Relaxed point defects in Cd2ZnCaTe4 (I-4)

Each is one defect in a periodic cell, named by the atoms that it adds and removes. Nearby atoms may have rearranged, and its site needn't be the most stable one. Unless it was free, the lattice is the bulk crystal's, which may come from another functional.

One Te vacancy (Ca6Cd12Te23Zn6, charge +2), relaxed in r2SCAN:
47
Lattice="3.2768 -9.8303 -6.6274 3.2768 9.8303 -6.6274 9.8303 -3.2768 6.6274" pbc="T T T"
Cd 6.562 -3.339 -9.992
Te 5.11 -4.928 -8.158
Te 8.012 -1.662 -8.18
Te 5.03 1.676 -8.22
Zn 6.008 -0.436 -7.112
Zn 6.565 -6.575 -6.665
Cd 9.732 -3.336 -6.583
Cd 3.302 3.293 -6.563
Te 4.943 -8.072 -5.185
Te 11.276 -1.343 -5.173
Te 8.165 -5.142 -5.09
Te 14.769 -5.101 -5.109
Te 4.795 -1.499 -5.121
Te 4.997 5.074 -5.142
Ca 13.043 -3.224 -3.484
Cd 3.384 -6.619 -3.376
Ca 6.518 -3.268 -3.396
Ca 6.545 -9.79 -3.3
Cd 9.883 -6.527 -3.306
Cd 3.207 0.036 -3.301
Ca 13.164 3.225 -3.304
Cd 9.781 6.63 -3.26
Ca 6.515 3.362 -3.216
Cd 10.208 -0.373 -2.823
Te 8.399 -8.177 -1.504
Te 4.752 -4.931 -1.514
Te 11.34 -4.861 -1.537
Te 1.815 -1.646 -1.514
Te 4.776 1.599 -1.532
Te 8.358 4.946 -1.464
Te 11.26 -11.465 -1.441
Te 8.275 -1.738 -1.428
Te 11.334 1.701 -1.43
Cd 7.039 -6.035 -0.392
Cd 13.062 -6.62 -0.07
Zn 3.323 -3.216 -0.002
Cd 13.093 6.522 -0.016
Zn 9.859 -9.794 0.067
Zn 9.901 -3.282 0.06
Cd 6.554 0.026 0.068
Zn 9.79 3.295 0.081
Te 11.521 -8.391 1.539
Te 4.91 -1.78 1.54
Te 11.476 -1.746 1.524
Te 8.199 1.799 1.546
Te 8.277 -4.661 1.66
Ca 9.797 -0.02 3.369

One Te vacancy (Ca6Cd12Te23Zn6, charge -2), relaxed in r2SCAN:
47
Lattice="3.2768 -9.8303 -6.6274 3.2768 9.8303 -6.6274 9.8303 -3.2768 6.6274" pbc="T T T"
Cd 6.638 -3.435 -10
Te 4.906 1.629 -8.387
Te 8.032 -1.719 -8.261
Te 5.074 -4.922 -8.137
Zn 6.652 0.237 -6.896
Cd 9.858 -3.253 -6.652
Zn 6.63 -6.522 -6.633
Cd 3.347 -3.159 -6.589
Zn 13.033 0.008 -6.607
Cd 3.362 3.297 -6.641
Cd 8.761 1.629 -6.238
Te 5.115 -1.364 -5.154
Te 4.967 -7.979 -5.097
Te 14.815 -5.083 -5.07
Te 11.259 -1.291 -5.081
Te 8.175 -5.008 -5.043
Te 5.113 4.913 -5.042
Ca 7.012 2.919 -3.573
Ca 12.902 -3.282 -3.505
Cd 9.522 0.789 -3.528
Ca 6.624 -9.808 -3.293
Cd 3.295 -6.422 -3.278
Cd 3.399 0.027 -3.323
Cd 9.696 -6.56 -3.157
Ca 6.505 -3.258 -3.119
Te 8.482 -1.463 -1.615
Te 4.907 1.749 -1.592
Te 8.346 4.876 -1.559
Te 11.285 -4.873 -1.475
Te 1.905 -1.64 -1.512
Te 11.316 -11.463 -1.44
Te 11.404 1.695 -1.437
Te 8.181 -8.139 -1.287
Te 4.862 -5.125 -1.331
Zn 3.372 -3.379 -0.03
Cd 0.09 0.001 0.022
Cd 6.622 -0.008 -0.035
Zn 9.874 3.307 0.014
Zn 9.763 -3.168 0.063
Te 8.17 -4.729 1.438
Te 11.495 -8.284 1.492
Te 4.956 -1.795 1.506
Te 11.543 -1.76 1.537
Te 8.146 1.878 1.587
Ca 9.809 -6.451 3.278
Cd 6.664 -3.298 3.295
Ca 9.806 -0.005 3.309

One Te vacancy (Ca6Cd12Te23Zn6, charge +1, atomic moments summing to 0.5 μB), loosely relaxed in r2SCAN:
47
Lattice="3.2768 -9.8303 -6.6274 3.2768 9.8303 -6.6274 9.8303 -3.2768 6.6274" pbc="T T T"
Cd 6.544 -0.014 -13.233
Cd 6.515 -3.357 -9.943
Te 7.982 -1.655 -8.175
Te 5.004 1.642 -8.201
Te 5.06 -4.959 -8.147
Zn 5.997 -0.44 -7.048
Zn 6.554 -6.593 -6.672
Cd 9.719 -3.347 -6.618
Cd 3.313 3.335 -6.574
Te 11.257 -1.364 -5.181
Te 4.938 -8.051 -5.137
Te 8.174 -5.163 -5.14
Te 14.757 -5.115 -5.105
Te 4.961 5.105 -5.094
Te 4.88 -1.585 -5.04
Ca 13.03 -3.22 -3.484
Cd 3.342 -6.565 -3.358
Ca 6.564 -9.795 -3.285
Cd 9.808 -6.546 -3.252
Cd 3.256 0.018 -3.323
Ca 6.57 3.305 -3.309
Ca 6.512 -3.489 -3.228
Cd 10.16 -0.382 -2.845
Te 4.805 1.622 -1.559
Te 8.379 -8.218 -1.47
Te 11.345 -4.859 -1.527
Te 1.802 -1.581 -1.5
Te 11.31 1.702 -1.451
Te 8.337 4.925 -1.508
Te 11.263 -11.501 -1.425
Te 4.589 -4.995 -1.394
Te 8.256 -1.729 -1.403
Cd 7.429 -5.552 -0.878
Cd 13.06 -6.601 -0.051
Zn 9.831 -9.814 0.013
Zn 3.272 -3.193 -0.019
Zn 9.918 -3.266 0.09
Cd 6.547 0.042 0.086
Zn 9.766 3.297 0.076
Te 11.49 -8.404 1.504
Te 4.909 -1.792 1.539
Te 11.533 -1.731 1.521
Te 8.19 1.815 1.572
Te 8.339 -4.664 1.689
Ca 9.928 -6.604 3.347
Cd 6.547 -3.233 3.334
Ca 9.776 -0.059 3.352

One Te vacancy (Ca6Cd12Te23Zn6, charge -1, atomic moments summing to 0.4 μB), relaxed in r2SCAN:
47
Lattice="3.2768 -9.8303 -6.6274 3.2768 9.8303 -6.6274 9.8303 -3.2768 6.6274" pbc="T T T"
Cd 6.614 -3.364 -9.995
Te 5.01 1.662 -8.27
Te 8.069 -1.647 -8.229
Te 5.085 -4.882 -8.141
Zn 6.589 0.092 -6.805
Zn 6.613 -6.509 -6.643
Cd 9.836 -3.288 -6.644
Cd 3.325 -3.18 -6.6
Zn 13.067 0.022 -6.624
Cd 3.327 3.348 -6.645
Cd 8.87 1.578 -6.179
Te 4.962 -7.973 -5.112
Te 14.797 -5.075 -5.113
Te 5.078 -1.39 -5.107
Te 11.337 -1.365 -5.092
Te 8.155 -5.007 -5.044
Te 5.078 4.966 -5.044
Ca 6.987 2.944 -3.603
Cd 9.635 0.442 -3.49
Ca 13.01 -3.271 -3.403
Ca 6.659 -9.781 -3.333
Cd 3.328 -6.409 -3.29
Cd 3.367 0.071 -3.312
Cd 9.691 -6.547 -3.171
Ca 6.475 -3.31 -3.101
Te 8.427 -1.486 -1.611
Te 4.902 1.784 -1.612
Te 8.329 4.89 -1.597
Te 11.317 -11.456 -1.461
Te 11.282 -4.877 -1.481
Te 1.9 -1.631 -1.528
Te 11.352 1.728 -1.519
Te 8.177 -8.138 -1.27
Te 4.861 -5.155 -1.294
Zn 3.37 -3.369 -0.049
Cd 0.087 0.014 0.002
Cd 6.589 0.033 -0.029
Zn 9.824 3.316 -0.003
Zn 9.793 -3.187 0.064
Te 8.133 -4.711 1.392
Te 11.486 -8.288 1.509
Te 4.952 -1.787 1.48
Te 11.531 -1.733 1.515
Te 8.134 1.884 1.583
Ca 9.802 -6.394 3.234
Cd 6.661 -3.272 3.275
Ca 9.813 0.02 3.311

One Ca vacancy (Ca5Cd12Te24Zn6, charge -1, atomic moments summing to 0.6 μB), relaxed in r2SCAN:
47
Lattice="3.2768 -9.8303 -6.6274 3.2768 9.8303 -6.6274 9.8303 -3.2768 6.6274" pbc="T T T"
Cd 6.637 -3.356 -9.965
Ca 9.828 -0.03 -9.95
Te 5.088 -4.944 -8.162
Te 5.079 1.632 -8.154
Te 8.025 -1.647 -8.105
Zn 6.654 -6.623 -6.724
Cd 9.897 -3.386 -6.724
Cd 3.304 -3.284 -6.643
Zn 6.575 0.039 -6.569
Zn 13.086 -0.008 -6.619
Cd 3.344 3.332 -6.565
Cd 9.763 3.261 -6.566
Zn 6.525 6.501 -6.562
Te 4.95 -8.025 -5.15
Te 8.185 -5.087 -5.124
Te 14.773 -5.118 -5.122
Te 4.9 -1.469 -5.103
Te 11.381 -1.447 -5.128
Te 8.046 1.597 -5.002
Te 5.098 4.926 -4.986
Cd 3.307 -6.569 -3.318
Cd 9.822 -6.559 -3.324
Ca 6.572 -3.268 -3.319
Ca 13.101 -3.269 -3.343
Cd 9.756 0.086 -3.281
Cd 9.715 6.451 -3.256
Cd 3.372 0.097 -3.238
Te 4.95 1.833 -1.712
Te 8.151 4.702 -1.711
Te 11.257 -11.508 -1.512
Te 8.327 -8.181 -1.493
Te 4.759 -4.906 -1.523
Te 11.305 -4.915 -1.517
Te 1.847 -1.628 -1.494
Te 8.343 -1.615 -1.488
Te 11.323 1.664 -1.488
Cd 6.458 0.096 -0.071
Zn 9.746 3.369 -0.082
Zn 9.827 -3.267 0.017
Cd 0.008 -0.006 0
Te 11.48 -8.369 1.509
Te 8.174 -4.743 1.523
Te 4.939 -1.806 1.495
Te 11.498 -1.809 1.518
Te 8.194 1.811 1.503
Ca 9.851 -6.532 3.315
Ca 9.802 -0.028 3.3

One interstitial Te atom (Ca6Cd12Te25Zn6, charge -2), loosely relaxed in r2SCAN:
49
Lattice="3.2768 -9.8303 -6.6274 3.2768 9.8303 -6.6274 9.8303 -3.2768 6.6274" pbc="T T T"
Cd 6.595 3.149 -9.984
Cd 6.362 -3.284 -9.941
Ca 9.961 -0.07 -9.816
Te 7.994 -1.676 -8.162
Te 4.991 1.578 -8.243
Te 5.667 -5.262 -7.737
Cd 3.47 -3.381 -6.701
Zn 6.535 0.03 -6.711
Zn 6.481 6.536 -6.701
Cd 9.75 -3.327 -6.586
Zn 13.123 -0.015 -6.623
Zn 6.942 -6.953 -6.369
Te 14.851 -4.884 -5.527
Te 4.928 -1.434 -5.177
Te 8.147 1.521 -5.162
Te 4.79 5.119 -5.199
Te 11.475 -1.515 -5.133
Te 4.992 -8.257 -5.046
Te 8.47 -5.273 -4.917
Ca 6.481 -3.458 -3.547
Cd 3.22 0.045 -3.475
Cd 9.779 -0.028 -3.389
Ca 6.421 3.313 -3.373
Ca 12.998 -3.53 -3.334
Cd 9.684 6.605 -3.249
Cd 10.259 -6.447 -3.044
Te 13.323 -6.471 -2.864
Te 11.289 -11.288 -1.705
Te 1.826 -1.666 -1.706
Te 8.226 -1.743 -1.742
Te 11.282 1.641 -1.665
Te 4.722 -4.95 -1.563
Te 4.851 1.431 -1.609
Te 8.449 -8.105 -1.469
Te 8.242 4.896 -1.54
Te 11.123 -4.56 -1.042
Cd 6.589 -0.168 -0.125
Cd 13.037 -0.017 -0.098
Cd 6.57 -6.506 -0.001
Zn 9.807 3.244 -0.036
Zn 9.57 -2.984 0.16
Te 8.142 1.615 1.329
Te 4.835 -1.834 1.447
Te 11.59 -8.418 1.459
Te 8.052 -4.657 1.609
Te 11.354 -1.564 1.618
Ca 9.836 -6.576 3.131
Ca 10.017 0.386 3.519
Cd 9.89 -3.133 6.299

One interstitial Te atom (Ca6Cd12Te25Zn6, charge -1, atomic moments summing to 0.7 μB), loosely relaxed in r2SCAN:
49
Lattice="3.2768 -9.8303 -6.6274 3.2768 9.8303 -6.6274 9.8303 -3.2768 6.6274" pbc="T T T"
Cd 6.601 -3.32 -10
Cd 6.609 3.101 -9.859
Ca 9.902 -0.021 -9.823
Te 5.452 -5.163 -8.135
Te 8.052 -1.708 -8.138
Te 5.043 1.472 -8.123
Zn 6.686 -6.871 -6.647
Cd 9.869 -3.347 -6.624
Zn 6.564 -0.108 -6.596
Cd 3.293 3.216 -6.65
Cd 3.78 -3.628 -6.311
Te 8.245 -5.306 -5.291
Te 14.82 -5.102 -5.212
Te 8.24 1.488 -5.2
Te 4.98 5.014 -5.174
Te 4.97 -8.183 -5.095
Te 11.543 -1.508 -5.145
Te 5.157 -1.625 -4.912
Cd 3.195 -0.144 -3.49
Cd 9.904 -6.671 -3.366
Cd 9.9 0.046 -3.392
Ca 12.996 -3.518 -3.264
Ca 6.631 3.252 -3.324
Ca 7.071 -3.471 -3.191
Te 12.558 -6.366 -2.182
Te 10.132 -3.956 -2.22
Te 4.69 1.528 -1.774
Te 11.431 -11.412 -1.586
Te 4.833 -4.915 -1.621
Te 1.817 -1.725 -1.593
Te 11.427 1.652 -1.603
Te 8.441 4.949 -1.578
Te 8.17 -1.217 -1.508
Te 8.459 -8.177 -1.446
Zn 3.309 -3.351 -0.076
Cd 0.043 -0.053 -0.083
Zn 9.889 3.252 -0.097
Zn 9.926 -9.901 0.007
Cd 6.598 -6.494 -0.033
Cd 6.235 0.067 -0.006
Zn 9.63 -2.844 0.066
Te 8.102 1.757 1.203
Te 8.215 -4.639 1.468
Te 4.838 -1.842 1.528
Te 11.602 -8.492 1.581
Te 11.396 -1.663 1.608
Ca 9.875 -6.554 3.14
Cd 6.619 -3.198 3.301
Ca 9.756 0.437 3.356

One interstitial Ca atom (Ca7Cd12Te24Zn6, charge +1, atomic moments summing to 0.5 μB), loosely relaxed in r2SCAN:
49
Lattice="3.2768 -9.8303 -6.6274 3.2768 9.8303 -6.6274 9.8303 -3.2768 6.6274" pbc="T T T"
Cd 6.828 -3.058 -9.788
Te 5.089 -4.926 -8.375
Te 5.386 1.401 -8.422
Te 8.241 -1.556 -7.999
Cd 3.539 2.931 -6.96
Zn 6.622 -6.539 -6.781
Zn 6.655 0.001 -6.573
Cd 9.905 -3.25 -6.454
Zn 13.061 0.029 -6.544
Te 4.986 -7.958 -5.238
Te 4.901 -1.431 -5.185
Te 4.909 5.217 -5.196
Te 14.791 -5.159 -5.135
Te 8.189 -5.108 -5.135
Te 8.204 1.55 -5.107
Te 11.445 -1.381 -4.974
Cd 3.393 -6.473 -3.406
Ca 13.12 -3.326 -3.388
Ca 6.546 -3.246 -3.378
Ca 6.439 3.32 -3.432
Ca 6.565 -9.726 -3.344
Cd 9.855 -6.488 -3.278
Cd 3.293 0.047 -3.344
Cd 9.71 0.038 -3.254
Cd 9.758 6.512 -3.329
Te 1.838 -1.627 -1.584
Te 11.239 1.738 -1.575
Te 8.158 4.951 -1.568
Te 8.405 -8.167 -1.505
Te 4.792 -4.889 -1.527
Te 11.29 -4.813 -1.487
Te 8.311 -1.643 -1.494
Te 4.832 1.609 -1.542
Te 11.07 -11.733 -1.237
Zn 9.662 3.415 -0.18
Cd 13.141 -6.52 -0.117
Zn 3.359 -3.186 -0.072
Cd 6.586 -6.526 -0.01
Cd 0.115 -0.049 0.025
Zn 9.781 -3.222 0.059
Cd 6.612 0.022 0.052
Te 11.54 -8.325 1.44
Te 8.174 -4.731 1.538
Te 4.927 -1.745 1.53
Ca 11.626 1.482 1.472
Te 8.32 1.806 1.595
Te 11.327 -1.715 1.655
Ca 9.857 -6.556 3.258
Ca 9.48 -0.258 3.623

One interstitial Cd atom (Ca6Cd13Te24Zn6, charge +1, atomic moments summing to 0.5 μB), relaxed in r2SCAN:
49
Lattice="3.2768 -9.8303 -6.6274 3.2768 9.8303 -6.6274 9.8303 -3.2768 6.6274" pbc="T T T"
Cd 6.556 -3.285 -9.915
Te 8.036 -1.644 -8.15
Te 5.112 1.609 -8.18
Te 5.084 -4.911 -8.136
Zn 6.57 -0.018 -6.652
Cd 3.276 -9.804 -6.604
Zn 6.529 -6.544 -6.62
Cd 3.28 -3.309 -6.621
Cd 9.828 -3.263 -6.641
Cd 3.411 3.252 -6.634
Cd 9.817 3.273 -6.639
Zn 6.553 6.543 -6.613
Te 4.92 -1.479 -5.153
Te 4.923 -8.017 -5.107
Te 8.185 -5.065 -5.146
Te 14.778 -5.091 -5.109
Te 11.488 -1.491 -5.132
Te 8.165 1.484 -5.14
Te 4.915 5.09 -5.098
Ca 6.48 -3.332 -3.393
Cd 9.831 0.007 -3.435
Ca 6.551 -9.83 -3.318
Cd 3.304 -6.543 -3.309
Ca 13.111 -3.299 -3.331
Ca 6.561 3.281 -3.315
Cd 9.688 -6.443 -3.204
Cd 3.383 -0.128 -3.211
Te 8.303 -1.684 -1.588
Te 11.365 1.706 -1.607
Te 11.316 -11.463 -1.504
Te 8.337 -8.211 -1.483
Te 4.746 -4.909 -1.5
Te 11.325 -4.916 -1.493
Te 1.793 -1.649 -1.459
Te 4.736 1.673 -1.518
Te 8.352 4.941 -1.529
Zn 9.841 -9.837 0
Zn 9.838 -3.356 0.014
Cd 6.427 0.025 0.031
Zn 9.819 3.385 0.006
Cd 9.836 0.018 0.162
Te 11.488 -8.387 1.506
Te 8.153 -4.735 1.504
Te 4.91 -1.828 1.535
Te 11.567 -1.894 1.568
Te 8.1 1.915 1.574
Ca 9.923 -6.476 3.217
Cd 6.574 -3.25 3.337
Ca 9.839 0.007 3.335

Te in place of one Ca atom (Ca5Cd12Te25Zn6, charge -2), loosely relaxed in r2SCAN:
48
Lattice="3.2768 -9.8303 -6.6274 3.2768 9.8303 -6.6274 9.8303 -3.2768 6.6274" pbc="T T T"
Cd 6.663 -0.031 -13.161
Ca 9.853 -0.229 -9.913
Cd 6.409 -3.56 -9.762
Te 7.993 -1.793 -8.101
Te 5.108 1.649 -8.097
Te 4.897 -4.999 -7.821
Cd 9.949 -3.449 -6.71
Zn 6.621 -6.679 -6.566
Zn 6.675 0.021 -6.582
Zn 13.094 -0.106 -6.518
Cd 9.856 3.056 -6.387
Te 4.786 6.072 -6.402
Te 8.257 -5.142 -5.074
Te 4.869 -1.375 -5.135
Te 4.988 -8.082 -4.955
Te 14.786 -5.135 -5.021
Te 11.417 -1.573 -5.048
Te 7.976 1.571 -4.915
Te 4.635 4.158 -4.335
Ca 6.639 -3.18 -3.476
Cd 9.679 -0.016 -3.358
Cd 3.525 0.463 -3.423
Cd 9.798 -6.654 -3.234
Cd 3.342 -6.509 -3.203
Ca 13.133 -3.318 -3.237
Cd 9.896 6.35 -3.168
Ca 13.308 3.204 -2.798
Te 2.076 -1.211 -1.66
Te 8.221 4.677 -1.686
Te 5.137 -4.989 -1.59
Te 5.015 1.939 -1.568
Te 8.338 -8.343 -1.45
Te 11.255 -4.961 -1.473
Te 8.318 -1.71 -1.459
Te 11.147 1.541 -1.477
Te 11.33 -11.545 -1.397
Zn 3.896 -3.082 -0.25
Cd 12.965 -0.112 0.026
Cd 6.619 0.166 -0.047
Zn 9.788 3.38 -0.019
Zn 9.677 -3.462 0.09
Cd 12.953 -6.536 0.211
Te 11.281 -1.898 1.495
Te 5.226 -1.769 1.569
Te 8.276 1.827 1.607
Te 11.371 -8.391 1.709
Te 8.3 -5.023 1.732
Ca 9.847 -0.044 3.405

Te in place of one Ca atom (Ca5Cd12Te25Zn6, charge -1, atomic moments summing to 0.6 μB), loosely relaxed in r2SCAN:
48
Lattice="3.2768 -9.8303 -6.6274 3.2768 9.8303 -6.6274 9.8303 -3.2768 6.6274" pbc="T T T"
Cd 6.571 0.069 -13.064
Ca 9.821 -0.154 -9.914
Cd 6.556 3.376 -9.772
Cd 6.408 -3.464 -9.737
Te 8.014 -1.754 -8.081
Te 5.078 1.66 -8.045
Te 4.884 -4.962 -7.874
Cd 9.977 -3.441 -6.723
Te 4.982 5.841 -6.667
Zn 6.556 -6.64 -6.59
Zn 6.67 0.039 -6.564
Zn 13.086 -0.072 -6.485
Cd 9.879 2.985 -6.402
Te 8.27 -5.163 -5.142
Te 14.819 -5.184 -5.073
Te 4.863 -1.422 -5.148
Te 11.426 -1.572 -5.043
Te 4.941 -8.001 -4.931
Te 7.974 1.584 -4.891
Te 4.673 4.272 -4.335
Ca 6.739 -3.153 -3.532
Cd 9.715 0.006 -3.357
Cd 3.485 0.261 -3.375
Cd 9.798 -6.621 -3.252
Ca 13.182 -3.328 -3.271
Cd 9.894 6.379 -3.148
Ca 13.2 3.316 -2.877
Te 5.287 -5.044 -1.674
Te 8.219 4.663 -1.714
Te 4.891 1.92 -1.638
Te 8.374 -8.342 -1.472
Te 11.264 -4.93 -1.502
Te 8.323 -1.658 -1.456
Te 11.306 -11.512 -1.375
Te 2.005 -1.279 -1.409
Te 11.219 1.5 -1.438
Zn 4.17 -3.301 -0.113
Cd 6.616 0.216 -0.09
Zn 9.785 3.338 -0.073
Zn 9.665 -3.451 0.031
Cd 12.919 -6.546 0.187
Cd 12.88 -0.235 0.161
Te 11.227 -2.002 1.624
Te 5.232 -1.714 1.596
Te 8.259 1.844 1.575
Te 11.342 -8.341 1.741
Te 8.236 -4.967 1.668
Ca 9.791 -0.017 3.407

Te in place of one Cd atom (Ca6Cd11Te25Zn6, charge +4), relaxed in r2SCAN:
48
Lattice="3.2768 -9.8303 -6.6274 3.2768 9.8303 -6.6274 9.8303 -3.2768 6.6274" pbc="T T T"
Cd 6.637 -3.04 -9.997
Te 6.672 3.127 -9.787
Te 5.124 -4.72 -8.266
Te 8.171 -1.473 -8.195
Te 5.066 1.766 -7.956
Cd 3.464 -3.066 -6.709
Zn 6.654 -5.972 -6.633
Cd 9.897 -3.155 -6.621
Zn 13.091 -0.318 -6.625
Zn 6.858 0.075 -6.569
Zn 6.353 6.538 -6.592
Cd 9.93 3.124 -6.451
Te 5.518 -8.31 -5.937
Te 14.764 -4.989 -5.165
Te 4.933 -1.181 -5.204
Te 8.294 -4.92 -4.992
Te 11.457 -1.451 -4.963
Te 4.905 5.058 -4.994
Te 8.119 1.623 -4.903
Ca 12.972 3.018 -3.625
Ca 6.798 -9.746 -3.372
Ca 6.397 -3.162 -3.418
Cd 3.025 -0.062 -3.413
Cd 9.868 -6.601 -3.267
Ca 13.135 -3.304 -3.259
Cd 9.719 6.412 -3.297
Cd 9.777 0.049 -3.222
Ca 6.255 3.202 -3.012
Te 1.72 -1.967 -1.794
Te 11.291 -11.564 -1.618
Te 8.288 -1.691 -1.578
Te 11.287 -4.936 -1.458
Te 11.249 1.732 -1.511
Te 8.241 4.881 -1.481
Te 4.741 -4.971 -1.406
Te 8.52 -8.229 -1.337
Te 4.342 1.317 -1.163
Zn 9.777 -3.263 -0.047
Zn 9.79 3.342 0.017
Cd 6.647 -0.201 0.162
Cd 12.901 0.234 0.167
Te 11.777 -8.596 1.469
Te 8.141 -4.704 1.475
Te 4.861 -1.975 1.467
Te 11.359 -1.748 1.474
Te 8.134 1.817 1.475
Ca 9.787 0.078 3.333
Cd 9.786 -3.555 6.244

Te in place of one Cd atom (Ca6Cd11Te25Zn6, charge +3, atomic moments summing to 0.6 μB), loosely relaxed in r2SCAN:
48
Lattice="3.2768 -9.8303 -6.6274 3.2768 9.8303 -6.6274 9.8303 -3.2768 6.6274" pbc="T T T"
Cd 6.672 -3.049 -10.022
Te 6.564 3.203 -9.735
Te 5.117 -4.688 -8.314
Te 8.145 -1.495 -8.16
Te 5.066 1.648 -7.917
Zn 6.646 -5.92 -6.667
Cd 3.378 -3.081 -6.745
Zn 13.103 -0.195 -6.702
Cd 9.944 -3.144 -6.648
Zn 6.441 6.508 -6.601
Zn 6.784 0.01 -6.507
Cd 9.936 3.103 -6.44
Te 5.428 -8.188 -5.878
Te 14.769 -5 -5.172
Te 4.932 -1.332 -5.134
Te 8.323 -4.899 -5.038
Te 11.485 -1.398 -5.023
Te 4.942 5.044 -5.009
Te 8.113 1.582 -4.891
Ca 13.064 2.993 -3.584
Ca 6.645 -9.729 -3.401
Cd 3.072 -0.109 -3.38
Cd 9.863 -6.569 -3.275
Ca 13.143 -3.257 -3.312
Ca 6.468 -3.223 -3.336
Cd 9.726 6.383 -3.321
Cd 9.801 0.032 -3.218
Ca 6.244 3.162 -3.013
Te 1.73 -1.942 -1.713
Te 11.258 -11.577 -1.642
Te 8.426 -8.217 -1.458
Te 11.275 -4.852 -1.52
Te 8.286 -1.641 -1.513
Te 11.297 1.691 -1.5
Te 8.251 4.842 -1.495
Te 4.821 -5.009 -1.364
Te 4.303 1.367 -1.126
Zn 9.772 -3.254 -0.013
Zn 9.817 3.308 0.007
Cd 12.978 0.152 0.141
Cd 6.593 -0.141 0.192
Te 11.687 -8.489 1.238
Te 8.19 -4.758 1.51
Te 4.851 -1.937 1.518
Te 11.402 -1.782 1.506
Te 8.161 1.824 1.504
Ca 9.802 0.04 3.34
Cd 9.78 -3.493 6.278

Ca in place of one Te atom (Ca7Cd12Te23Zn6, charge +2), relaxed in r2SCAN:
48
Lattice="3.2768 -9.8303 -6.6274 3.2768 9.8303 -6.6274 9.8303 -3.2768 6.6274" pbc="T T T"
Cd 6.455 -3.4 -10.062
Te 8.003 -1.632 -8.154
Te 5.079 -4.897 -8.128
Te 5.122 1.718 -8.037
Zn 5.885 -0.514 -7.033
Zn 6.611 -6.549 -6.706
Cd 9.839 -3.395 -6.555
Cd 16.331 -3.312 -6.61
Zn 13.075 -0.108 -6.515
Cd 3.275 3.406 -6.461
Zn 6.544 6.587 -6.542
Ca 9.247 0.515 -6.303
Te 4.934 -8.025 -5.227
Te 8.08 -5.047 -5.062
Te 14.678 -4.965 -4.978
Te 4.728 -1.59 -5.04
Te 11.245 -1.367 -5.017
Te 5.077 5.025 -4.97
Ca 6.564 -9.852 -3.517
Ca 6.866 2.983 -3.466
Cd 3.373 -6.637 -3.373
Cd 9.856 -6.447 -3.387
Ca 6.522 -3.207 -3.213
Ca 12.976 -3.124 -3.207
Cd 3.224 0.067 -3.202
Cd 9.236 0.706 -3.216
Ca 13.101 3.21 -3.193
Cd 9.751 6.566 -3.205
Te 4.857 1.679 -1.561
Te 11.248 -11.47 -1.453
Te 8.273 -8.192 -1.464
Te 11.246 -4.936 -1.45
Te 8.433 -1.584 -1.526
Te 8.302 4.849 -1.498
Te 4.724 -4.986 -1.441
Te 1.803 -1.653 -1.448
Te 11.286 1.666 -1.362
Cd 7.082 -5.878 -0.29
Cd 12.976 -6.693 0.006
Zn 9.903 -3.131 0.033
Cd 6.618 -0.001 -0.025
Zn 9.853 3.333 0.096
Te 5.005 -1.837 1.485
Te 11.409 -8.447 1.604
Te 11.524 -1.737 1.58
Te 8.172 1.825 1.556
Te 8.381 -4.572 1.717
Ca 9.783 -0.003 3.359

Ca in place of one Te atom (Ca7Cd12Te23Zn6, charge +4), relaxed in r2SCAN:
48
Lattice="3.2768 -9.8303 -6.6274 3.2768 9.8303 -6.6274 9.8303 -3.2768 6.6274" pbc="T T T"
Cd 6.388 -3.387 -10.409
Te 5.278 -4.887 -8.216
Te 8.106 -1.629 -8.201
Te 5.094 1.701 -8.143
Zn 5.912 -0.533 -7.191
Zn 6.528 -6.86 -6.723
Zn 6.538 6.571 -6.617
Cd 10.031 -3.214 -6.422
Ca 9.157 0.683 -6.447
Cd 3.371 3.295 -6.391
Te 8.16 -5.113 -5.254
Te 4.87 -8.137 -5.212
Te 14.595 -4.935 -5.127
Te 4.804 -1.522 -5.135
Te 11.239 -1.067 -4.982
Te 5.159 4.977 -5.007
Ca 6.686 -9.869 -3.585
Cd 3.366 -6.638 -3.414
Cd 9.891 -6.424 -3.443
Ca 6.47 -3.36 -3.441
Ca 12.981 -3.107 -3.344
Cd 3.196 0.012 -3.283
Ca 13.202 3.099 -3.263
Cd 9.736 6.53 -3.224
Cd 10.13 -0.286 -2.428
Ca 5.284 4.518 -1.978
Te 4.877 1.551 -1.628
Te 11.18 -11.461 -1.476
Te 8.261 -8.115 -1.503
Te 4.718 -4.999 -1.508
Te 11.305 -4.915 -1.533
Te 1.795 -1.684 -1.511
Te 8.256 4.896 -1.478
Te 8.215 -1.884 -1.4
Te 11.399 1.765 -1.23
Cd 7.104 -5.735 -0.362
Cd 13.136 -6.61 -0.123
Cd 13.034 6.498 -0.119
Zn 9.909 -9.724 -0.005
Cd 6.564 0.003 0.046
Zn 9.926 -3.311 0.108
Zn 9.666 3.318 0.123
Te 5.017 -1.938 1.431
Te 11.583 -8.374 1.464
Te 11.479 -1.766 1.552
Te 8.186 1.729 1.6
Te 8.375 -4.683 1.786
Ca 9.843 -0.034 3.436
